Relaxed structures: Fm-3m Al(111) on I4/mcm Nb5Ge3(101)

17 cells of Al(111) on 2 of Nb5Ge3(101), with [21-3] along [1-1-1]; the film is strained by +4.5% and −5.0% in the plane and +0.7% along its normal. The learned potential PET-MAD placed the film on the substrate, for up to three pairs of terminations. DFT then relaxed up to 6 Å on each side of the interface, with the rest of the substrate held and the rest of the film rigid, and the same atoms of each slab alone.

The interface (Al102Ge36Nb60), relaxed in r2SCAN+rVV10:
198
Lattice="7.6284 0 0 1.7202 15.1594 0 0 0 40.32" pbc="T T F"
Ge 0.877 3.004 7.099
Ge 1.738 10.584 7.099
Ge 4.639 4.242 7.301
Ge 5.499 11.821 7.301
Nb 0.444 0.417 7.36
Nb 7.16 5.327 7.446
Nb 1.304 7.996 7.36
Nb 8.02 12.907 7.446
Nb 3.206 1.926 7.68
Nb 4.066 9.506 7.68
Ge 5.341 0.264 7.853
Ge 6.201 7.844 7.853
Nb 2.182 5.063 8.23
Nb 3.042 12.643 8.23
Nb 6.329 2.614 8.722
Nb 7.189 10.193 8.722
Ge 3.129 7.363 9.282
Ge 3.99 14.942 9.282
Nb 5.304 5.778 9.516
Nb 6.164 13.358 9.516
Nb 8.129 7.268 9.622
Nb 8.989 14.848 9.622
Ge 3.91 3.506 9.656
Ge 4.77 11.086 9.656
Nb 1.449 2.316 9.812
Nb 2.309 9.895 9.812
Ge 7.654 4.577 10.086
Ge 8.514 12.157 10.086
Nb 4.422 0.959 10.407
Nb 5.283 8.538 10.407
Nb 2.441 5.213 11.146
Nb 3.301 12.793 11.146
Ge 6.816 1.545 11.55
Ge 7.677 9.125 11.55
Nb 5.469 3.845 11.806
Nb 6.329 11.425 11.806
Ge 3.026 2.689 11.944
Nb 7.253 6.492 11.928
Ge 3.887 10.269 11.944
Nb 8.113 14.072 11.928
Nb 1.59 0.386 12.063
Nb 2.45 7.966 12.063
Ge 4.586 6.348 12.323
Ge 5.446 13.928 12.323
Nb 0.563 3.53 12.732
Nb 1.423 11.109 12.732
Nb 4.598 1.079 13.427
Nb 5.458 8.658 13.427
Ge 1.435 5.84 13.836
Ge 2.295 13.42 13.836
Nb 3.571 4.222 14.096
Nb 4.431 11.802 14.096
Ge 2.15 1.92 14.223
Nb 6.394 5.71 14.223
Ge 3.01 9.5 14.223
Nb 7.255 13.29 14.223
Nb 7.331 0.768 14.35
Nb 8.191 8.348 14.35
Ge 5.963 3.087 14.645
Ge 6.83 10.673 14.611
Nb 3.596 6.969 15.001
Nb 4.429 14.566 15.019
Nb 0.743 3.69 15.735
Nb 1.62 11.252 15.681
Ge 5.997 7.562 16.11
Ge 6.855 15.153 16.102
Nb 3.766 2.314 16.336
Nb 4.635 9.901 16.303
Ge 1.278 1.175 16.542
Ge 2.149 8.678 16.465
Nb 5.544 4.939 16.622
Nb 6.321 12.527 16.56
Nb 1.629 14.03 16.635
Nb 0.748 6.435 16.668
Ge 2.909 4.786 16.915
Ge 3.734 12.37 16.943
Nb 7.397 9.559 17.219
Nb 6.505 1.984 17.309
Nb 4.625 14.716 17.836
Nb 3.783 7.147 17.864
Ge 8.189 11.962 18.212
Ge 7.323 4.289 18.456
Nb 2.73 10.23 18.458
Nb 1.819 2.656 18.735
Ge 4.301 1.62 18.943
Ge 5.279 9.135 18.878
Nb 7.408 14.52 18.898
Ge 0.573 0.227 18.996
Ge 1.405 7.965 18.965
Nb 6.633 6.808 19.136
Nb 4.577 4.237 19.156
Nb 5.418 11.773 19.151
Nb 1.949 5.472 19.41
Nb 2.628 12.754 19.661
Nb 7.785 10.005 19.984
Nb 6.726 2.022 20.211
Al 4.982 14.324 20.415
Al 4.129 6.969 20.538
Al 7.424 12.751 20.85
Al 3.825 10.067 20.944
Al 0.925 3.713 21.28
Al 1.875 1.308 21.416
Al 6.067 4.745 21.419
Al 4.362 2.582 21.569
Al 6.341 8.142 21.609
Al 1.864 14.489 21.646
Al 3.22 4.883 21.744
Al 8.24 6.283 21.656
Al 5.266 0.164 21.756
Al 1.672 8.683 21.786
Al 4.145 12.486 21.931
Al 6.194 10.782 21.978
Al 1.662 11.404 21.953
Al 7.043 2.085 23.004
Al 3.994 8.324 23.188
Al 2.354 3.037 23.701
Al 7.865 4.679 23.945
Al 5.95 6.572 23.939
Al 5.433 13.784 23.913
Al 1.57 0.397 24.003
Al 5.168 3.91 23.992
Al 7.494 11.992 24.036
Al 4.386 1.268 24.09
Al 1.084 7.406 24.054
Al 6.72 9.257 24.129
Al 4.597 10.962 24.098
Al 2.595 12.852 24.112
Al 8.197 14.682 24.08
Al 3.213 5.793 24.169
Al 1.94 10.036 24.169
Al 7.685 0.599 26.377
Al 2.85 1.491 26.377
Al 5.644 2.382 26.377
Al 0.809 3.274 26.377
Al 3.602 4.166 26.377
Al 6.396 5.058 26.377
Al 1.561 5.949 26.377
Al 4.355 6.841 26.377
Al 7.148 7.733 26.377
Al 2.314 8.624 26.377
Al 5.107 9.516 26.377
Al 7.901 10.408 26.377
Al 3.066 11.3 26.377
Al 5.859 12.191 26.377
Al 8.653 13.083 26.377
Al 3.818 13.975 26.377
Al 6.612 14.867 26.377
Al 3.28 0.004 28.689
Al 6.073 0.896 28.689
Al 1.238 1.788 28.689
Al 4.032 2.68 28.689
Al 6.826 3.571 28.689
Al 1.991 4.463 28.689
Al 4.784 5.355 28.689
Al 7.578 6.246 28.689
Al 2.743 7.138 28.689
Al 5.537 8.03 28.689
Al 8.33 8.922 28.689
Al 3.495 9.813 28.689
Al 6.289 10.705 28.689
Al 1.454 11.597 28.689
Al 4.248 12.489 28.689
Al 7.041 13.38 28.689
Al 2.207 14.272 28.689
Al 1.662 0.245 30.99
Al 4.455 1.137 30.99
Al 7.249 2.028 30.99
Al 2.414 2.92 30.99
Al 5.208 3.812 30.99
Al 8.001 4.704 30.99
Al 3.166 5.595 30.99
Al 5.96 6.487 30.99
Al 1.125 7.379 30.99
Al 3.919 8.271 30.99
Al 6.712 9.162 30.99
Al 1.877 10.054 30.99
Al 4.671 10.946 30.99
Al 7.465 11.837 30.99
Al 2.63 12.729 30.99
Al 5.423 13.621 30.99
Al 8.217 14.513 30.99
Al 7.665 0.518 33.315
Al 2.83 1.41 33.315
Al 5.624 2.302 33.315
Al 0.789 3.193 33.315
Al 3.583 4.085 33.315
Al 6.376 4.977 33.315
Al 1.541 5.868 33.315
Al 4.335 6.76 33.315
Al 7.128 7.652 33.315
Al 2.294 8.544 33.315
Al 5.087 9.435 33.315
Al 7.881 10.327 33.315
Al 3.046 11.219 33.315
Al 5.839 12.111 33.315
Al 8.633 13.002 33.315
Al 3.798 13.894 33.315
Al 6.592 14.786 33.315

The strained slab of Fm-3m Al(111) alone (Al102), relaxed in r2SCAN+rVV10:
102
Lattice="7.6284 0 0 1.7202 15.1594 0 0 0 25.6" pbc="T T F"
Al 3.212 0.067 6.936
Al 6.005 0.959 6.936
Al 1.171 1.851 6.936
Al 3.964 2.742 6.936
Al 6.758 3.634 6.936
Al 1.923 4.526 6.936
Al 4.716 5.418 6.936
Al 7.51 6.309 6.936
Al 2.675 7.201 6.936
Al 5.469 8.093 6.936
Al 8.262 8.985 6.936
Al 3.428 9.876 6.936
Al 6.221 10.768 6.936
Al 1.386 11.66 6.936
Al 4.18 12.551 6.936
Al 6.973 13.443 6.936
Al 2.139 14.335 6.936
Al 1.614 0.306 9.279
Al 4.407 1.198 9.279
Al 7.201 2.09 9.279
Al 2.366 2.982 9.279
Al 5.16 3.873 9.279
Al 7.953 4.765 9.279
Al 3.118 5.657 9.279
Al 5.912 6.548 9.279
Al 1.077 7.44 9.279
Al 3.87 8.332 9.279
Al 6.664 9.224 9.279
Al 1.829 10.115 9.279
Al 4.623 11.007 9.279
Al 7.416 11.899 9.279
Al 2.582 12.791 9.279
Al 5.375 13.682 9.279
Al 8.169 14.574 9.279
Al 7.65 0.572 11.644
Al 2.816 1.464 11.644
Al 5.609 2.355 11.644
Al 0.774 3.247 11.644
Al 3.568 4.139 11.644
Al 6.361 5.031 11.644
Al 1.527 5.922 11.644
Al 4.32 6.814 11.644
Al 7.114 7.706 11.644
Al 2.279 8.598 11.644
Al 5.072 9.489 11.644
Al 7.866 10.381 11.644
Al 3.031 11.273 11.644
Al 5.825 12.164 11.644
Al 8.618 13.056 11.644
Al 3.783 13.948 11.644
Al 6.577 14.84 11.644
Al 6.039 0.869 13.956
Al 1.204 1.761 13.956
Al 3.998 2.653 13.956
Al 6.791 3.544 13.956
Al 1.956 4.436 13.956
Al 4.75 5.328 13.956
Al 7.543 6.22 13.956
Al 2.708 7.111 13.956
Al 5.502 8.003 13.956
Al 8.296 8.895 13.956
Al 3.461 9.787 13.956
Al 6.254 10.678 13.956
Al 1.42 11.57 13.956
Al 4.213 12.462 13.956
Al 7.007 13.353 13.956
Al 2.172 14.245 13.956
Al 4.965 15.137 13.956
Al 1.627 0.218 16.256
Al 4.421 1.11 16.256
Al 7.214 2.001 16.256
Al 2.38 2.893 16.256
Al 5.173 3.785 16.256
Al 7.967 4.677 16.256
Al 3.132 5.569 16.256
Al 5.925 6.46 16.256
Al 1.09 7.352 16.256
Al 3.884 8.244 16.256
Al 6.678 9.135 16.256
Al 1.843 10.027 16.256
Al 4.636 10.919 16.256
Al 7.43 11.811 16.256
Al 2.595 12.702 16.256
Al 5.389 13.594 16.256
Al 8.182 14.486 16.256
Al 7.63 0.491 18.581
Al 2.796 1.383 18.581
Al 5.589 2.275 18.581
Al 0.754 3.166 18.581
Al 3.548 4.058 18.581
Al 6.341 4.95 18.581
Al 1.507 5.842 18.581
Al 4.3 6.733 18.581
Al 7.094 7.625 18.581
Al 2.259 8.517 18.581
Al 5.053 9.409 18.581
Al 7.846 10.3 18.581
Al 3.011 11.192 18.581
Al 5.805 12.084 18.581
Al 8.598 12.975 18.581
Al 3.764 13.867 18.581
Al 6.557 14.759 18.581

The interface (Al102Ge36Nb60), relaxed in r2SCAN+rVV10:
198
Lattice="7.6284 0 0 1.7202 15.1594 0 0 0 40.32" pbc="T T F"
Nb 4.054 6.733 7.206
Nb 4.914 14.313 7.206
Ge 4.65 4.177 7.421
Ge 5.511 11.757 7.421
Ge 0.832 3.063 7.465
Ge 1.692 10.643 7.465
Nb 0.674 0.431 7.555
Nb 1.534 8.011 7.555
Nb 7.048 5.383 7.702
Nb 7.908 12.963 7.702
Ge 5.44 0.34 7.94
Ge 6.3 7.92 7.94
Nb 3.188 1.901 7.967
Nb 4.048 9.481 7.967
Nb 2.25 5.07 8.51
Nb 3.11 12.65 8.51
Nb 6.265 2.652 9.044
Nb 7.125 10.232 9.044
Nb 5.266 5.779 9.721
Ge 3.089 7.38 9.654
Nb 6.126 13.358 9.721
Ge 3.949 14.959 9.654
Nb 8.092 7.26 9.844
Nb 8.952 14.84 9.844
Ge 3.882 3.507 9.937
Ge 4.742 11.087 9.937
Nb 1.398 2.315 10.118
Nb 2.258 9.895 10.118
Ge 7.641 4.604 10.352
Ge 8.501 12.184 10.352
Nb 4.423 0.957 10.674
Nb 5.283 8.537 10.674
Nb 2.431 5.215 11.442
Nb 3.291 12.795 11.442
Ge 6.808 1.533 11.812
Ge 7.668 9.112 11.812
Nb 5.458 3.84 12.086
Nb 6.318 11.419 12.086
Ge 3.01 2.688 12.213
Nb 7.255 6.478 12.213
Ge 3.87 10.268 12.213
Nb 8.115 14.058 12.213
Nb 1.59 0.386 12.341
Nb 2.45 7.966 12.341
Ge 4.586 6.348 12.601
Ge 5.446 13.928 12.601
Nb 0.563 3.53 13.01
Nb 1.423 11.109 13.01
Nb 4.598 1.079 13.704
Nb 5.458 8.658 13.704
Ge 1.435 5.84 14.114
Ge 2.295 13.42 14.114
Nb 3.571 4.222 14.373
Nb 4.431 11.802 14.373
Ge 2.15 1.92 14.501
Nb 6.394 5.71 14.501
Ge 3.01 9.5 14.501
Nb 7.255 13.29 14.501
Nb 7.326 0.773 14.636
Nb 8.184 8.354 14.649
Ge 5.962 3.084 14.904
Ge 6.825 10.665 14.9
Nb 3.569 6.992 15.301
Nb 4.434 14.559 15.283
Nb 0.734 3.686 16.009
Nb 1.609 11.259 15.982
Ge 6.843 15.146 16.349
Ge 5.97 7.574 16.404
Nb 3.751 2.322 16.621
Nb 4.623 9.907 16.644
Ge 1.278 1.146 16.794
Nb 5.494 4.942 16.849
Ge 2.159 8.744 16.819
Nb 0.744 6.466 16.878
Nb 6.405 12.513 16.866
Nb 1.633 14.019 16.898
Ge 2.904 4.833 17.084
Ge 3.773 12.377 17.168
Nb 6.483 1.937 17.546
Nb 7.366 9.59 17.551
Nb 3.743 7.161 18.22
Nb 4.598 14.739 18.168
Ge 7.265 4.211 18.559
Ge 8.273 11.862 18.614
Nb 1.849 2.646 18.931
Nb 2.77 10.194 19.024
Nb 7.421 14.382 19.066
Ge 4.359 1.574 19.207
Ge 1.234 7.969 19.18
Ge 5.309 9.134 19.241
Ge 0.441 0.421 19.298
Nb 4.489 4.225 19.317
Nb 6.491 6.651 19.32
Nb 5.521 11.841 19.314
Nb 1.759 5.41 19.451
Nb 2.812 13 19.681
Al 5.293 14.461 20.853
Al 3.582 6.724 21.045
Al 7.665 3.334 21.128
Al 7.51 12.993 21.394
Al 6.418 0.473 21.509
Al 2.034 1.477 21.529
Al 6.747 10.447 21.509
Al 4.878 2.57 21.64
Al 2.711 4.162 21.57
Al 1.341 8.758 21.637
Al 3.987 9.497 21.557
Al 1.923 11.328 21.645
Al 5.637 5.131 21.692
Al 8.214 6.107 21.729
Al 6.138 7.865 21.751
Al 4.539 12.142 21.799
Al 2.734 14.193 22.003
Al 0.208 1.832 23.703
Al 3.766 5.451 23.842
Al 5.93 13.48 23.787
Al 4.998 0.991 23.889
Al 2.999 2.772 23.869
Al 0.932 4.487 23.904
Al 1.727 7.224 23.931
Al 4.436 8.073 23.897
Al 2.425 9.9 23.949
Al 7.952 11.681 23.893
Al 2.288 0.135 24.023
Al 5.821 3.646 23.999
Al 6.556 6.341 24.011
Al 7.287 9.011 23.963
Al 5.221 10.749 23.952
Al 8.644 14.339 23.96
Al 3.143 12.571 24.064
Al 0.63 0.338 26.277
Al 3.423 1.23 26.277
Al 6.217 2.122 26.277
Al 1.382 3.013 26.277
Al 4.176 3.905 26.277
Al 6.969 4.797 26.277
Al 2.135 5.689 26.277
Al 4.928 6.58 26.277
Al 7.722 7.472 26.277
Al 2.887 8.364 26.277
Al 5.68 9.256 26.277
Al 8.474 10.147 26.277
Al 3.639 11.039 26.277
Al 6.433 11.931 26.277
Al 1.598 12.822 26.277
Al 4.391 13.714 26.277
Al 7.185 14.606 26.277
Al 6.647 0.635 28.59
Al 1.812 1.527 28.59
Al 4.605 2.419 28.59
Al 7.399 3.311 28.59
Al 2.564 4.202 28.59
Al 5.358 5.094 28.59
Al 8.151 5.986 28.59
Al 3.316 6.878 28.59
Al 6.11 7.769 28.59
Al 1.275 8.661 28.59
Al 4.069 9.553 28.59
Al 6.862 10.444 28.59
Al 2.027 11.336 28.59
Al 4.821 12.228 28.59
Al 7.615 13.12 28.59
Al 2.78 14.011 28.59
Al 5.573 14.903 28.59
Al 5.029 0.876 30.89
Al 7.822 1.768 30.89
Al 2.987 2.659 30.89
Al 5.781 3.551 30.89
Al 0.946 4.443 30.89
Al 3.74 5.335 30.89
Al 6.533 6.226 30.89
Al 1.698 7.118 30.89
Al 4.492 8.01 30.89
Al 7.285 8.902 30.89
Al 2.451 9.793 30.89
Al 5.244 10.685 30.89
Al 8.038 11.577 30.89
Al 3.203 12.469 30.89
Al 5.997 13.36 30.89
Al 8.79 14.252 30.89
Al 3.955 15.144 30.89
Al 0.61 0.258 33.215
Al 3.404 1.149 33.215
Al 6.197 2.041 33.215
Al 1.362 2.933 33.215
Al 4.156 3.824 33.215
Al 6.949 4.716 33.215
Al 2.115 5.608 33.215
Al 4.908 6.5 33.215
Al 7.702 7.391 33.215
Al 2.867 8.283 33.215
Al 5.66 9.175 33.215
Al 8.454 10.067 33.215
Al 3.619 10.958 33.215
Al 6.413 11.85 33.215
Al 1.578 12.742 33.215
Al 4.372 13.633 33.215
Al 7.165 14.525 33.215

The interface (Al102Ge36Nb60), relaxed in r2SCAN+rVV10:
198
Lattice="7.6284 0 0 1.7202 15.1594 0 0 0 40.32" pbc="T T F"
Nb 6.143 2.37 6.942
Nb 7.003 9.95 6.942
Nb 4.055 6.797 7.604
Nb 4.915 14.377 7.604
Ge 0.91 3.072 7.734
Ge 4.607 4.26 7.686
Ge 1.77 10.652 7.734
Ge 5.467 11.84 7.686
Nb 0.635 0.473 8.012
Nb 1.495 8.052 8.012
Nb 7.085 5.298 8.122
Nb 7.945 12.877 8.122
Ge 5.484 0.276 8.436
Nb 3.274 1.92 8.377
Ge 6.344 7.855 8.436
Nb 4.135 9.5 8.377
Nb 2.271 5.077 8.931
Nb 3.131 12.657 8.931
Nb 6.289 2.666 9.534
Nb 7.149 10.245 9.534
Ge 3.113 7.385 10.08
Ge 3.974 14.964 10.08
Nb 5.274 5.745 10.171
Nb 6.134 13.325 10.171
Nb 8.115 7.254 10.337
Nb 8.975 14.833 10.337
Ge 3.887 3.501 10.368
Ge 4.747 11.081 10.368
Nb 1.42 2.322 10.528
Nb 2.28 9.901 10.528
Ge 7.681 4.616 10.797
Ge 8.541 12.196 10.797
Nb 4.432 0.94 11.139
Nb 5.292 8.52 11.139
Nb 2.449 5.221 11.887
Nb 3.309 12.801 11.887
Ge 6.825 1.535 12.269
Ge 7.685 9.115 12.269
Nb 5.458 3.84 12.529
Nb 6.318 11.419 12.529
Ge 3.01 2.688 12.656
Nb 7.255 6.478 12.656
Ge 3.87 10.268 12.656
Nb 8.115 14.058 12.656
Nb 1.59 0.386 12.783
Nb 2.45 7.966 12.783
Ge 4.586 6.348 13.043
Ge 5.446 13.928 13.043
Nb 0.563 3.53 13.452
Nb 1.423 11.109 13.452
Nb 4.598 1.079 14.147
Nb 5.458 8.658 14.147
Ge 1.435 5.84 14.556
Ge 2.295 13.42 14.556
Nb 3.571 4.23 14.806
Nb 4.425 11.794 14.823
Ge 2.132 1.913 14.939
Ge 2.986 9.496 14.94
Nb 6.386 5.722 14.974
Nb 7.238 13.282 14.968
Nb 7.311 0.768 15.081
Nb 8.182 8.344 15.094
Ge 6.819 10.662 15.341
Ge 5.958 3.089 15.351
Nb 3.579 6.989 15.757
Nb 4.42 14.564 15.757
Nb 0.748 3.695 16.418
Nb 1.585 11.268 16.446
Ge 5.113 0.002 16.823
Ge 5.965 7.582 16.86
Nb 3.727 2.329 17.061
Nb 4.595 9.911 17.053
Ge 1.257 1.169 17.258
Nb 5.512 4.93 17.32
Nb 0.754 6.465 17.333
Ge 2.163 8.736 17.267
Nb 6.35 12.501 17.31
Nb 1.591 14.014 17.308
Ge 2.891 4.818 17.589
Ge 3.707 12.383 17.648
Nb 6.494 2.018 18.013
Nb 7.36 9.603 17.975
Nb 4.578 14.696 18.565
Nb 3.699 7.134 18.746
Ge 7.484 4.344 18.971
Ge 8.264 11.896 19.064
Nb 2.727 10.25 19.4
Ge 4.346 1.532 19.541
Nb 1.79 2.525 19.503
Ge 0.412 0.102 19.606
Nb 6.573 6.778 19.613
Ge 5.244 9.106 19.555
Nb 7.268 14.264 19.637
Nb 4.661 4.23 19.733
Ge 1.242 8.027 19.663
Nb 5.406 11.737 19.708
Al 2.008 5.408 20.138
Al 6.607 2.44 20.841
Al 4.597 14.072 21.332
Al 4.53 6.675 21.447
Al 8.615 10.621 21.64
Al 1.641 13.405 21.62
Al 2.865 8.677 21.709
Al 6.732 5.077 21.795
Al 3.638 11.498 21.8
Al 3.337 1.697 21.913
Al 5.952 9.909 21.876
Al 6.717 12.582 21.922
Al 0.818 0.847 22.008
Al 1.308 3.525 22.021
Al 7.646 7.737 21.987
Al 5.603 0.179 22.088
Al 4.105 4.217 22.286
Al 4.526 8.572 23.926
Al 3.266 13.065 24.023
Al 0.943 5.107 24.13
Al 1.727 7.71 24.118
Al 2.498 10.354 24.141
Al 2.273 0.534 24.242
Al 5.028 1.533 24.227
Al 7.806 2.338 24.244
Al 3.747 5.951 24.216
Al 6.485 6.794 24.238
Al 7.327 9.472 24.186
Al 5.283 11.256 24.212
Al 8.131 12.149 24.155
Al 6.019 13.934 24.19
Al 8.846 14.818 24.221
Al 2.881 3.217 24.312
Al 5.838 4.157 24.292
Al 3.847 0.303 26.549
Al 6.64 1.194 26.549
Al 1.805 2.086 26.549
Al 4.599 2.978 26.549
Al 7.393 3.87 26.549
Al 2.558 4.761 26.549
Al 5.351 5.653 26.549
Al 8.145 6.545 26.549
Al 3.31 7.437 26.549
Al 6.104 8.328 26.549
Al 1.269 9.22 26.549
Al 4.062 10.112 26.549
Al 6.856 11.003 26.549
Al 2.021 11.895 26.549
Al 4.815 12.787 26.549
Al 7.608 13.679 26.549
Al 2.773 14.57 26.549
Al 5.458 0.005 28.862
Al 0.624 0.897 28.862
Al 3.417 1.789 28.862
Al 6.211 2.681 28.862
Al 1.376 3.572 28.862
Al 4.169 4.464 28.862
Al 6.963 5.356 28.862
Al 2.128 6.248 28.862
Al 4.922 7.139 28.862
Al 7.715 8.031 28.862
Al 2.88 8.923 28.862
Al 5.674 9.815 28.862
Al 8.467 10.706 28.862
Al 3.633 11.598 28.862
Al 6.426 12.49 28.862
Al 1.591 13.381 28.862
Al 4.385 14.273 28.862
Al 2.242 0.657 31.162
Al 5.035 1.548 31.162
Al 7.829 2.44 31.162
Al 2.994 3.332 31.162
Al 5.787 4.224 31.162
Al 0.953 5.115 31.162
Al 3.746 6.007 31.162
Al 6.54 6.899 31.162
Al 1.705 7.79 31.162
Al 4.498 8.682 31.162
Al 7.292 9.574 31.162
Al 2.457 10.466 31.162
Al 5.251 11.357 31.162
Al 8.044 12.249 31.162
Al 3.209 13.141 31.162
Al 6.003 14.033 31.162
Al 8.796 14.924 31.162
Al 3.867 0.383 33.487
Al 6.66 1.275 33.487
Al 1.825 2.167 33.487
Al 4.619 3.059 33.487
Al 7.412 3.95 33.487
Al 2.578 4.842 33.487
Al 5.371 5.734 33.487
Al 8.165 6.626 33.487
Al 3.33 7.517 33.487
Al 6.123 8.409 33.487
Al 1.289 9.301 33.487
Al 4.082 10.192 33.487
Al 6.876 11.084 33.487
Al 2.041 11.976 33.487
Al 4.835 12.868 33.487
Al 7.628 13.759 33.487
Al 2.793 14.651 33.487
